Relaxed surfaces of CuZn6Pd3Co2 (P-3m1)

Miller indices refer to the conventional cell with roughly a = 4.2 Å, c = 10.2 Å. A slab's termination, or an adsorbate's site, needn't be the most stable one. Unless it was free, the lattice is the bulk crystal's, which may come from another functional.

A (0001) slab (8 Co, 4 Cu, 12 Pd and 24 Zn atoms), relaxed in PBEsol:
48
Lattice="4.2193 0 0 0 7.1261 0 0 0 34.6463" pbc="T T F"
Cu 0 0.071 7.486
Zn 2.11 5.918 7.946
Zn 0 2.507 8.077
Pd 2.11 1.206 8.73
Pd 0 4.908 8.92
Zn 2.11 3.628 9.565
Zn 0 0.171 9.853
Co 2.11 6.02 10.531
Co 0 2.565 10.557
Zn 2.11 1.302 11.308
Zn 0 4.934 11.444
Pd 2.11 3.691 12.137
Pd 0 0.208 12.313
Zn 2.11 6.091 13.044
Zn 0 2.609 13.109
Co 2.11 1.369 13.883
Co 0 4.985 13.962
Zn 2.11 3.766 14.67
Zn 0 0.272 14.808
Pd 2.11 6.164 15.59
Pd 0 2.687 15.685
Zn 2.11 1.462 16.374
Zn 0 5.104 16.476
Cu 2.11 3.887 17.256
Cu 0 0.413 17.39
Zn 2.11 6.322 18.171
Zn 0 2.839 18.272
Pd 2.11 1.613 18.961
Pd 0 5.262 19.056
Zn 2.11 4.028 19.838
Zn 0 0.534 19.976
Co 2.11 6.441 20.684
Co 0 2.931 20.763
Zn 2.11 1.691 21.537
Zn 0 5.335 21.602
Pd 2.11 4.092 22.333
Pd 0 0.61 22.51
Zn 2.11 6.493 23.202
Zn 0 2.999 23.338
Co 2.11 1.736 24.089
Co 0 5.406 24.115
Zn 2.11 4.13 24.793
Zn 0 0.672 25.081
Pd 2.11 6.518 25.726
Pd 0 3.094 25.916
Zn 2.11 1.793 26.57
Zn 0 5.508 26.701
Cu 2.11 4.229 27.16

A (0001) slab (8 Co, 4 Cu, 12 Pd and 24 Zn atoms), relaxed in PBEsol with the first 24 atoms held:
48
Lattice="4.2193 0 0 0 7.1261 0 0 0 33.7462" pbc="T T F"
Pd 0 0.184 12.232
Pd 2.11 3.747 12.232
Zn 0 2.581 13.084
Zn 2.11 6.144 13.084
Co 2.11 1.403 13.922
Co 0 4.966 13.922
Zn 0 0.244 14.744
Zn 2.11 3.807 14.744
Pd 0 2.648 15.64
Pd 2.11 6.211 15.64
Zn 2.11 1.503 16.423
Zn 0 5.066 16.423
Cu 0 0.369 17.323
Cu 2.11 3.932 17.323
Zn 0 2.797 18.223
Zn 2.11 6.36 18.223
Pd 2.11 1.652 19.006
Pd 0 5.215 19.006
Zn 0 0.493 19.902
Zn 2.11 4.057 19.902
Co 0 2.897 20.725
Co 2.11 6.46 20.725
Zn 2.11 1.719 21.563
Zn 0 5.282 21.563
Cu 0 0.089 7.4
Cu 2.11 3.652 7.4
Zn 0 2.481 7.908
Zn 2.11 6.044 7.908
Pd 2.11 1.308 8.715
Pd 0 4.872 8.715
Zn 0 0.146 9.763
Zn 2.11 3.709 9.763
Co 0 2.535 10.558
Co 2.11 6.098 10.558
Zn 2.11 1.355 11.32
Zn 0 4.918 11.32
Pd 0 0.553 22.439
Pd 2.11 4.116 22.439
Zn 0 2.945 23.227
Zn 2.11 6.508 23.227
Co 2.11 1.766 24.098
Co 0 5.329 24.098
Zn 0 0.587 24.985
Zn 2.11 4.15 24.985
Pd 0 2.982 25.731
Pd 2.11 6.545 25.731
Zn 2.11 1.815 26.512
Zn 0 5.378 26.512

A (01-14) slab (12 Co, 6 Cu, 18 Pd and 36 Zn atoms), relaxed in PBEsol:
72
Lattice="4.2193 0 0 0 17.2177 0 0 0 24.9259" pbc="T T F"
Zn 0 1.495 6.96
Zn 0 4.27 7.045
Zn 0 15.789 6.986
Zn 0 7.24 7.073
Zn 0 10.043 7.087
Zn 0 12.927 7.097
Pd 2.11 0.003 7.312
Pd 2.11 5.758 7.271
Pd 2.11 11.509 7.32
Cu 2.11 14.405 7.345
Co 2.11 2.829 7.394
Co 2.11 8.638 7.422
Cu 0 0.02 9.184
Pd 0 2.844 9.204
Co 0 5.735 9.162
Pd 0 8.641 9.232
Co 0 11.53 9.22
Pd 0 14.41 9.222
Zn 2.11 4.341 9.348
Zn 2.11 1.439 9.4
Zn 2.11 7.154 9.392
Zn 2.11 10.095 9.409
Zn 2.11 12.941 9.406
Zn 2.11 15.816 9.452
Zn 0 4.35 11.24
Zn 0 7.179 11.265
Zn 0 10.089 11.316
Zn 0 12.946 11.328
Zn 0 1.431 11.361
Co 2.11 8.613 11.448
Zn 0 15.806 11.381
Pd 2.11 0.046 11.546
Cu 2.11 2.901 11.507
Pd 2.11 5.723 11.521
Pd 2.11 11.522 11.488
Co 2.11 14.386 11.474
Pd 0 2.938 13.405
Cu 0 5.759 13.419
Pd 0 8.614 13.38
Pd 0 14.356 13.438
Co 0 0.047 13.478
Zn 2.11 10.072 13.544
Co 0 11.492 13.452
Zn 2.11 7.23 13.565
Zn 2.11 12.932 13.598
Zn 2.11 15.789 13.61
Zn 2.11 1.482 13.661
Zn 2.11 4.311 13.686
Zn 0 1.507 15.533
Zn 0 7.222 15.526
Zn 0 10.063 15.474
Zn 0 12.937 15.52
Zn 0 15.784 15.517
Zn 0 4.32 15.578
Pd 2.11 0.02 15.694
Pd 2.11 5.816 15.722
Cu 2.11 8.64 15.743
Pd 2.11 11.468 15.704
Co 2.11 14.349 15.705
Co 2.11 2.926 15.764
Co 0 0.022 17.504
Co 0 5.832 17.532
Pd 0 8.657 17.614
Cu 0 11.474 17.581
Pd 0 14.37 17.605
Pd 0 2.902 17.654
Zn 2.11 12.951 17.828
Zn 2.11 15.835 17.839
Zn 2.11 1.421 17.853
Zn 2.11 4.391 17.881
Zn 2.11 10.089 17.94
Zn 2.11 7.165 17.966

A (10-10) slab (8 Co, 4 Cu, 12 Pd and 24 Zn atoms, net moment 0.5 μB), relaxed in PBEsol with the first 16 atoms held:
48
Lattice="4.2193 0 0 0 10.1898 0 0 0 27.3972" pbc="T T F"
Zn 2.11 0.601 11.899
Co 2.11 3.104 11.889
Zn 2.11 5.646 11.929
Pd 2.11 8.204 11.954
Pd 0 1.341 13.071
Zn 0 3.899 13.096
Co 0 6.441 13.136
Zn 0 8.945 13.126
Zn 2.11 2.195 14.261
Pd 2.11 4.708 14.293
Zn 2.11 7.221 14.324
Cu 2.11 9.803 14.293
Co 0 2.975 15.45
Zn 0 0.472 15.459
Zn 0 5.518 15.489
Pd 0 8.075 15.515
Zn 2.11 2.413 7.213
Pd 2.11 4.898 7.346
Zn 2.11 7.441 7.286
Cu 2.11 9.941 7.385
Zn 0 0.915 7.972
Co 0 3.341 8.316
Zn 0 5.909 8.296
Pd 0 8.525 8.26
Pd 2.11 1.383 9.522
Zn 2.11 3.966 9.614
Co 2.11 6.529 9.577
Zn 2.11 8.996 9.617
Zn 0 2.351 10.668
Pd 0 4.886 10.721
Zn 0 7.407 10.678
Cu 0 10.004 10.666
Pd 2.11 1.121 16.679
Zn 2.11 3.712 16.684
Co 2.11 6.243 16.745
Zn 2.11 8.729 16.807
Zn 0 2.117 17.747
Pd 0 4.633 17.835
Zn 0 7.177 17.814
Cu 0 9.754 17.814
Co 2.11 2.697 19.05
Zn 2.11 0.146 19.204
Pd 2.11 7.714 19.23
Zn 2.11 5.148 19.311
Pd 0 1.194 20.031
Co 0 6.264 19.992
Zn 0 3.704 20.191
Zn 0 8.779 20.195
